Relaxed structures from a DFT study of N2H4 adsorbed on bare MgO(100)

They can include metastable forms and reference structures, such as a clean host or a free molecule. Learned potentials proposed many of the starting structures, and made any amorphous part.

A slab (H4Mg48N2O48), relaxed in r2SCAN+rVV10 with the first 32 atoms held:
102
Lattice="11.8655 0 0 0 11.8655 0 0 0 21" pbc="T T F"
O 1.464 1.476 5
O 4.431 1.476 5
O 7.397 1.476 5
O 10.364 1.476 5
Mg 2.948 2.96 5.04
Mg 5.915 2.96 5.04
Mg 8.881 2.96 5.04
Mg 11.847 2.96 5.04
O 1.464 4.442 5
O 4.431 4.442 5
O 7.397 4.442 5
O 10.364 4.442 5
Mg 2.948 5.926 5.04
Mg 5.915 5.926 5.04
Mg 8.881 5.926 5.04
Mg 11.847 5.926 5.04
O 1.464 7.408 5
O 4.431 7.408 5
O 7.397 7.408 5
O 10.364 7.408 5
Mg 2.948 8.892 5.04
Mg 5.915 8.892 5.04
Mg 8.881 8.892 5.04
Mg 11.847 8.892 5.04
O 1.464 10.375 5
O 4.431 10.375 5
O 7.397 10.375 5
O 10.364 10.375 5
Mg 2.948 11.859 5.04
Mg 5.915 11.859 5.04
Mg 8.881 11.859 5.04
Mg 11.847 11.859 5.04
Mg 1.464 1.476 7.12
Mg 4.429 1.476 7.118
Mg 7.399 1.476 7.119
Mg 10.364 1.476 7.12
O 2.948 2.958 7.121
O 5.914 2.958 7.119
O 8.882 2.96 7.122
O 11.847 2.959 7.124
Mg 1.459 4.449 7.128
Mg 4.431 4.44 7.114
Mg 7.397 4.439 7.113
Mg 10.373 4.45 7.128
O 2.955 5.921 7.113
O 5.915 5.924 7.117
O 8.875 5.921 7.111
O 11.848 5.924 7.138
Mg 1.455 7.408 7.131
Mg 4.432 7.407 7.111
Mg 7.397 7.41 7.112
Mg 10.374 7.41 7.132
O 2.954 8.896 7.111
O 5.914 8.893 7.117
O 8.874 8.897 7.113
O 11.846 8.893 7.138
Mg 1.456 10.367 7.128
Mg 4.432 10.379 7.112
Mg 7.398 10.378 7.114
Mg 10.37 10.368 7.128
O 2.947 11.858 7.122
O 5.914 11.86 7.119
O 8.88 11.86 7.121
O 11.847 11.858 7.124
O 1.465 1.474 9.245
O 4.432 1.475 9.244
O 7.397 1.477 9.244
O 10.364 1.478 9.245
Mg 2.948 2.958 9.198
Mg 5.914 2.959 9.196
Mg 8.882 2.96 9.199
Mg 11.848 2.96 9.2
O 4.436 4.441 9.24
O 7.394 4.442 9.238
Mg 2.958 5.92 9.18
Mg 5.914 5.926 9.192
Mg 8.867 5.922 9.164
O 1.519 7.406 9.215
O 4.441 7.409 9.239
O 7.389 7.408 9.239
O 10.311 7.412 9.214
Mg 2.962 8.896 9.163
Mg 5.915 8.892 9.192
Mg 8.871 8.897 9.181
O 4.434 10.376 9.238
O 7.393 10.376 9.24
Mg 2.947 11.858 9.198
Mg 5.914 11.858 9.196
Mg 8.881 11.86 9.198
Mg 11.846 11.857 9.2
O 1.475 4.433 9.25
O 10.355 4.441 9.26
Mg 11.862 5.928 9.306
Mg 11.831 8.889 9.306
O 1.473 10.376 9.26
O 10.354 10.385 9.25
H 10.602 6.804 11.347
H 1.233 7.994 11.32
N 11.599 6.725 11.524
N 0.242 8.072 11.528
H 11.76 6.261 12.414
H 0.106 8.521 12.428

A slab (H4Mg48N2O48), relaxed in r2SCAN+rVV10 with the first 32 atoms held:
102
Lattice="11.8655 0 0 0 11.8655 0 0 0 21" pbc="T T F"
O 1.464 1.476 5
O 4.431 1.476 5
O 7.397 1.476 5
O 10.364 1.476 5
Mg 2.948 2.96 5.04
Mg 5.915 2.96 5.04
Mg 8.881 2.96 5.04
Mg 11.847 2.96 5.04
O 1.464 4.442 5
O 4.431 4.442 5
O 7.397 4.442 5
O 10.364 4.442 5
Mg 2.948 5.926 5.04
Mg 5.915 5.926 5.04
Mg 8.881 5.926 5.04
Mg 11.847 5.926 5.04
O 1.464 7.408 5
O 4.431 7.408 5
O 7.397 7.408 5
O 10.364 7.408 5
Mg 2.948 8.892 5.04
Mg 5.915 8.892 5.04
Mg 8.881 8.892 5.04
Mg 11.847 8.892 5.04
O 1.464 10.375 5
O 4.431 10.375 5
O 7.397 10.375 5
O 10.364 10.375 5
Mg 2.948 11.859 5.04
Mg 5.915 11.859 5.04
Mg 8.881 11.859 5.04
Mg 11.847 11.859 5.04
Mg 1.474 1.475 7.131
Mg 4.421 1.477 7.131
Mg 7.398 1.478 7.112
Mg 10.363 1.474 7.111
O 2.948 2.96 7.138
O 5.921 2.964 7.114
O 8.881 2.96 7.117
O 11.841 2.964 7.111
Mg 1.473 4.434 7.128
Mg 4.425 4.435 7.128
Mg 7.397 4.445 7.115
Mg 10.363 4.446 7.113
O 2.947 5.926 7.124
O 5.915 5.927 7.121
O 8.881 5.927 7.119
O 11.848 5.925 7.122
Mg 1.465 7.408 7.12
Mg 4.431 7.409 7.12
Mg 7.396 7.409 7.119
Mg 10.365 7.408 7.119
O 2.948 8.891 7.124
O 5.913 8.892 7.122
O 8.881 8.89 7.119
O 11.847 8.89 7.121
Mg 1.47 10.382 7.127
Mg 4.422 10.383 7.128
Mg 7.398 10.372 7.112
Mg 10.364 10.373 7.114
O 2.947 11.857 7.138
O 5.92 11.854 7.111
O 8.88 11.857 7.117
O 11.84 11.854 7.114
O 1.41 1.473 9.215
O 4.483 1.479 9.214
O 7.406 1.475 9.239
O 10.354 1.477 9.239
Mg 5.924 2.964 9.181
Mg 8.88 2.959 9.192
Mg 11.832 2.963 9.163
O 7.402 4.443 9.24
O 10.36 4.443 9.238
Mg 2.949 5.924 9.2
Mg 5.914 5.927 9.198
Mg 8.88 5.926 9.196
Mg 11.848 5.925 9.199
O 1.465 7.406 9.245
O 4.431 7.41 9.245
O 7.398 7.409 9.244
O 10.363 7.408 9.244
Mg 2.947 8.893 9.199
Mg 5.913 8.892 9.198
Mg 8.88 8.892 9.196
Mg 11.847 8.89 9.198
O 7.401 10.375 9.238
O 10.359 10.374 9.24
Mg 5.927 11.855 9.163
Mg 8.881 11.859 9.192
Mg 11.836 11.853 9.18
Mg 2.965 2.955 9.305
O 1.457 4.443 9.26
O 4.441 4.452 9.25
O 1.454 10.365 9.25
O 4.44 10.373 9.259
Mg 2.934 11.861 9.306
H 1.694 2.05 11.304
H 4.19 0.858 11.365
N 3.19 0.78 11.524
N 2.682 2.128 11.53
H 3.014 0.311 12.408
H 2.804 2.57 12.436

A slab (H4Mg48N2O48), relaxed in r2SCAN+rVV10 with the first 32 atoms held:
102
Lattice="11.8655 0 0 0 11.8655 0 0 0 21" pbc="T T F"
O 1.464 1.476 5
O 4.431 1.476 5
O 7.397 1.476 5
O 10.364 1.476 5
Mg 2.948 2.96 5.04
Mg 5.915 2.96 5.04
Mg 8.881 2.96 5.04
Mg 11.847 2.96 5.04
O 1.464 4.442 5
O 4.431 4.442 5
O 7.397 4.442 5
O 10.364 4.442 5
Mg 2.948 5.926 5.04
Mg 5.915 5.926 5.04
Mg 8.881 5.926 5.04
Mg 11.847 5.926 5.04
O 1.464 7.408 5
O 4.431 7.408 5
O 7.397 7.408 5
O 10.364 7.408 5
Mg 2.948 8.892 5.04
Mg 5.915 8.892 5.04
Mg 8.881 8.892 5.04
Mg 11.847 8.892 5.04
O 1.464 10.375 5
O 4.431 10.375 5
O 7.397 10.375 5
O 10.364 10.375 5
Mg 2.948 11.859 5.04
Mg 5.915 11.859 5.04
Mg 8.881 11.859 5.04
Mg 11.847 11.859 5.04
Mg 1.466 1.476 7.111
Mg 4.433 1.477 7.114
Mg 7.398 1.478 7.119
Mg 10.361 1.475 7.113
O 2.953 2.953 7.113
O 5.916 2.959 7.121
O 8.881 2.96 7.122
O 11.842 2.953 7.111
Mg 4.424 4.448 7.128
Mg 7.398 4.443 7.12
Mg 1.465 4.452 7.131
Mg 10.372 4.451 7.128
O 2.949 5.925 7.138
O 5.914 5.926 7.124
O 8.88 5.925 7.124
O 11.845 5.926 7.138
Mg 1.464 7.399 7.131
Mg 4.423 7.4 7.128
Mg 7.397 7.409 7.12
Mg 10.371 7.403 7.128
O 2.952 8.898 7.111
O 5.914 8.891 7.122
O 8.879 8.892 7.121
O 11.842 8.899 7.113
Mg 1.463 10.376 7.111
Mg 4.434 10.376 7.112
Mg 7.397 10.374 7.119
Mg 10.361 10.375 7.114
O 2.949 11.858 7.117
O 5.916 11.858 7.119
O 8.879 11.858 7.119
O 11.846 11.859 7.117
O 1.464 1.467 9.239
O 4.432 1.472 9.24
O 7.398 1.475 9.244
O 10.363 1.473 9.238
Mg 2.953 2.949 9.181
Mg 11.843 2.946 9.164
Mg 5.915 2.96 9.198
Mg 8.881 2.96 9.199
O 1.468 4.39 9.214
O 7.399 4.443 9.245
Mg 5.913 5.925 9.2
Mg 8.882 5.926 9.2
O 7.395 7.409 9.245
O 1.462 7.463 9.215
Mg 2.952 8.907 9.163
Mg 5.914 8.891 9.199
Mg 8.879 8.892 9.198
Mg 11.842 8.903 9.18
O 1.465 10.384 9.239
O 4.431 10.379 9.238
O 7.397 10.376 9.244
O 10.363 10.38 9.24
Mg 2.947 11.859 9.192
Mg 5.914 11.858 9.196
Mg 8.88 11.858 9.196
Mg 11.847 11.858 9.192
O 4.441 4.432 9.25
O 10.362 4.434 9.26
Mg 2.945 5.909 9.306
Mg 11.85 5.94 9.306
O 4.432 7.417 9.26
O 10.354 7.419 9.25
H 2.044 7.178 11.314
H 0.855 4.681 11.355
N 0.776 5.679 11.525
N 2.123 6.188 11.529
H 0.31 5.846 12.413
H 2.569 6.059 12.433

A slab (H4Mg48N2O48), relaxed in r2SCAN+rVV10 with the first 32 atoms held:
102
Lattice="11.8655 0 0 0 11.8655 0 0 0 21" pbc="T T F"
O 1.464 1.476 5
O 4.431 1.476 5
O 7.397 1.476 5
O 10.364 1.476 5
Mg 2.948 2.96 5.04
Mg 5.915 2.96 5.04
Mg 8.881 2.96 5.04
Mg 11.847 2.96 5.04
O 1.464 4.442 5
O 4.431 4.442 5
O 7.397 4.442 5
O 10.364 4.442 5
Mg 2.948 5.926 5.04
Mg 5.915 5.926 5.04
Mg 8.881 5.926 5.04
Mg 11.847 5.926 5.04
O 1.464 7.408 5
O 4.431 7.408 5
O 7.397 7.408 5
O 10.364 7.408 5
Mg 2.948 8.892 5.04
Mg 5.915 8.892 5.04
Mg 8.881 8.892 5.04
Mg 11.847 8.892 5.04
O 1.464 10.375 5
O 4.431 10.375 5
O 7.397 10.375 5
O 10.364 10.375 5
Mg 2.948 11.859 5.04
Mg 5.915 11.859 5.04
Mg 8.881 11.859 5.04
Mg 11.847 11.859 5.04
Mg 1.466 1.466 7.131
Mg 4.424 1.47 7.127
Mg 7.398 1.476 7.12
Mg 10.372 1.467 7.128
O 2.953 2.966 7.113
O 5.916 2.96 7.121
O 8.881 2.958 7.122
O 11.843 2.965 7.111
Mg 1.466 4.443 7.111
Mg 4.434 4.442 7.114
Mg 7.398 4.441 7.119
Mg 10.361 4.444 7.112
O 2.949 5.926 7.117
O 5.916 5.926 7.119
O 8.879 5.926 7.119
O 11.846 5.925 7.117
Mg 1.463 7.408 7.112
Mg 4.434 7.408 7.113
Mg 7.397 7.41 7.119
Mg 10.362 7.409 7.115
O 2.952 8.886 7.111
O 5.914 8.893 7.122
O 8.879 8.892 7.121
O 11.842 8.885 7.113
Mg 1.464 10.385 7.131
Mg 4.423 10.384 7.128
Mg 7.397 10.375 7.12
Mg 10.371 10.381 7.128
O 2.949 11.859 7.138
O 5.915 11.858 7.124
O 8.881 11.859 7.124
O 11.846 11.858 7.138
O 1.468 1.53 9.215
O 7.4 1.476 9.245
Mg 2.954 2.97 9.18
Mg 5.916 2.959 9.198
Mg 8.881 2.958 9.199
Mg 11.843 2.974 9.163
O 4.432 4.447 9.24
O 7.398 4.443 9.244
O 10.363 4.446 9.238
O 1.464 4.452 9.239
Mg 2.948 5.926 9.192
Mg 5.914 5.926 9.196
Mg 8.881 5.926 9.196
Mg 11.848 5.926 9.192
O 1.466 7.4 9.239
O 4.431 7.406 9.238
O 7.397 7.408 9.244
O 10.363 7.405 9.24
Mg 2.951 8.879 9.164
Mg 5.914 8.893 9.198
Mg 8.88 8.893 9.198
Mg 11.843 8.882 9.181
O 1.461 10.323 9.214
O 7.396 10.375 9.245
Mg 5.913 11.859 9.199
Mg 8.882 11.858 9.2
Mg 2.946 0.006 9.306
O 4.441 1.487 9.25
O 10.364 1.484 9.26
O 4.433 10.367 9.259
O 10.354 10.365 9.25
Mg 11.851 11.841 9.305
H 0.897 1.248 11.297
H 2.087 10.618 11.374
N 0.818 0.262 11.531
N 2.165 11.619 11.525
H 0.38 0.149 12.441
H 2.639 11.801 12.405

A slab (H4Mg48N2O48), relaxed in r2SCAN+rVV10 with the first 32 atoms held:
102
Lattice="11.8655 0 0 0 11.8655 0 0 0 21" pbc="T T F"
O 1.464 1.476 5
O 4.431 1.476 5
O 7.397 1.476 5
O 10.364 1.476 5
Mg 2.948 2.96 5.04
Mg 5.915 2.96 5.04
Mg 8.881 2.96 5.04
Mg 11.847 2.96 5.04
O 1.464 4.442 5
O 4.431 4.442 5
O 7.397 4.442 5
O 10.364 4.442 5
Mg 2.948 5.926 5.04
Mg 5.915 5.926 5.04
Mg 8.881 5.926 5.04
Mg 11.847 5.926 5.04
O 1.464 7.408 5
O 4.431 7.408 5
O 7.397 7.408 5
O 10.364 7.408 5
Mg 2.948 8.892 5.04
Mg 5.915 8.892 5.04
Mg 8.881 8.892 5.04
Mg 11.847 8.892 5.04
O 1.464 10.375 5
O 4.431 10.375 5
O 7.397 10.375 5
O 10.364 10.375 5
Mg 2.948 11.859 5.04
Mg 5.915 11.859 5.04
Mg 8.881 11.859 5.04
Mg 11.847 11.859 5.04
Mg 1.474 1.477 7.131
Mg 4.421 1.475 7.131
Mg 7.398 1.474 7.111
Mg 10.363 1.478 7.111
O 2.947 2.96 7.138
O 5.92 2.964 7.111
O 8.88 2.96 7.117
O 11.84 2.964 7.114
Mg 1.47 4.436 7.128
Mg 4.422 4.434 7.128
Mg 7.398 4.446 7.113
Mg 10.364 4.445 7.115
O 2.948 5.926 7.124
O 5.913 5.925 7.122
O 8.881 5.927 7.119
O 11.847 5.927 7.121
Mg 1.465 7.409 7.12
Mg 4.431 7.408 7.12
Mg 7.396 7.408 7.119
Mg 10.366 7.409 7.119
O 2.947 8.892 7.124
O 5.915 8.89 7.121
O 8.881 8.89 7.119
O 11.848 8.892 7.122
Mg 1.474 10.383 7.128
Mg 4.425 10.382 7.127
Mg 7.397 10.373 7.114
Mg 10.363 10.372 7.112
O 2.948 11.857 7.138
O 5.921 11.854 7.113
O 8.881 11.857 7.117
O 11.841 11.854 7.111
O 1.411 1.479 9.215
O 4.484 1.473 9.214
O 7.407 1.477 9.239
O 10.355 1.475 9.239
Mg 5.928 2.963 9.163
Mg 8.881 2.959 9.192
Mg 11.837 2.964 9.181
O 7.401 4.443 9.238
O 10.359 4.444 9.24
Mg 2.947 5.924 9.2
Mg 5.913 5.925 9.199
Mg 8.881 5.926 9.196
Mg 11.847 5.927 9.198
O 1.465 7.411 9.245
O 4.431 7.407 9.245
O 7.398 7.408 9.244
O 10.363 7.409 9.244
Mg 2.949 8.893 9.2
Mg 5.914 8.891 9.198
Mg 8.881 8.892 9.196
Mg 11.848 8.892 9.199
O 4.442 10.365 9.25
O 7.402 10.374 9.24
O 10.36 10.375 9.238
Mg 5.925 11.853 9.18
Mg 8.88 11.859 9.192
Mg 11.833 11.854 9.163
Mg 2.932 2.956 9.306
O 4.439 4.443 9.26
O 1.454 4.452 9.251
O 1.456 10.374 9.26
Mg 2.964 11.861 9.305
H 1.7 0.876 11.335
H 4.198 2.066 11.332
N 2.695 0.797 11.526
N 3.204 2.145 11.528
H 2.845 0.338 12.419
H 3.059 2.599 12.426
